Relaxed point defects in Ac2Si2S7 (P-1)

Each is one defect in a periodic cell, named by the atoms that it adds and removes. Nearby atoms may have rearranged, and its site needn't be the most stable one. Unless it was free, the lattice is the bulk crystal's, which may come from another functional.

One Si vacancy (Ac16S56Si15), relaxed in r2SCAN:
87
Lattice="-8.2449 -8.7792 -0.1882 -25.0477 -8.9079 -0.3922 -8.2349 -7.8337 -15.636" pbc="T T T"
S -27.23 -17.722 -15.901
S -10.602 -8.899 -15.526
S -33.137 -19.753 -14.858
S -16.475 -10.915 -14.6
S -27.349 -14.456 -14.521
Ac -30.311 -18.28 -14.446
S -18.954 -14.325 -14.407
Si -34.582 -18.312 -14.15
Ac -13.606 -9.467 -14.154
Si -26.151 -18.228 -14.148
Ac -24.279 -13.975 -14.14
Ac -15.863 -13.922 -14.022
S -21.788 -12.463 -13.871
S -13.347 -12.433 -13.868
Si -37.206 -22.857 -13.44
S -33.191 -16.896 -13.336
S -24.755 -16.83 -13.318
Si -20.561 -13.986 -13.124
S -27.676 -18.87 -12.878
S -30.267 -15.689 -12.797
S -21.844 -15.618 -12.701
S -11.037 -10.028 -12.457
S -28.081 -13.451 -11.304
S -30.86 -18.952 -11.194
S -19.604 -13.371 -11.201
S -14.19 -10.192 -11.03
S -24.38 -13.278 -10.854
S -16.085 -13.245 -10.915
Ac -32.442 -16.394 -10.452
Ac -23.948 -16.438 -10.466
S -26.798 -16.542 -10.001
Si -23.795 -11.544 -9.873
Ac -19.797 -10.606 -9.85
Si -15.263 -11.639 -9.817
Si -28.08 -14.941 -9.748
Si -19.703 -14.771 -9.57
Ac -11.603 -10.653 -9.587
S -10.322 -7.722 -9.406
S -33.617 -19.132 -9.253
S -29.83 -15.95 -9.199
S -21.648 -15.357 -9.153
S -16.784 -10.334 -8.951
S -13.873 -12.217 -8.355
S -22.381 -12.067 -8.196
S -27.521 -13.537 -8.128
S -19.172 -13.317 -7.977
S -24.541 -15.41 -7.179
S -20.016 -9.905 -7.045
S -8.031 -6.406 -7.017
S -12.305 -9.245 -6.861
Ac -30.206 -14.74 -6.591
Si -21.922 -10.626 -6.592
S -31.392 -17.776 -6.549
Si -26.166 -14.183 -6.451
Ac -21.642 -14.67 -6.366
Si -17.762 -13.952 -6.358
Ac -17.468 -9.281 -5.919
Ac -9.306 -9.097 -5.85
S -13.765 -10.016 -5.602
S -25.634 -12.385 -5.539
S -27.403 -15.534 -5.382
S -17.033 -12.272 -5.351
S -21.97 -12.062 -4.965
S -10.685 -6.494 -4.99
S -13.313 -11.894 -4.917
S -30.489 -15.359 -3.713
S -19.623 -9.916 -3.55
S -13.776 -6.778 -3.452
S -11.146 -9.854 -3.364
Si -20.922 -11.517 -3.071
S -16.642 -8.763 -3.066
S -8.298 -8.623 -2.959
Si -4.229 -2.685 -2.728
S -28.041 -13.137 -2.445
S -19.706 -13.071 -2.382
Ac -25.567 -11.59 -2.207
Si -15.309 -7.349 -2.151
Ac -27.9 -16.09 -2.073
Ac -17.203 -11.569 -2.103
Si -6.939 -7.214 -2.079
S -22.512 -11.206 -1.759
S -24.999 -14.674 -1.695
S -14.096 -11.144 -1.658
Ac -11.197 -7.251 -1.722
S -8.39 -5.799 -1.357
S -30.88 -16.666 -0.731
S -14.218 -7.812 -0.388
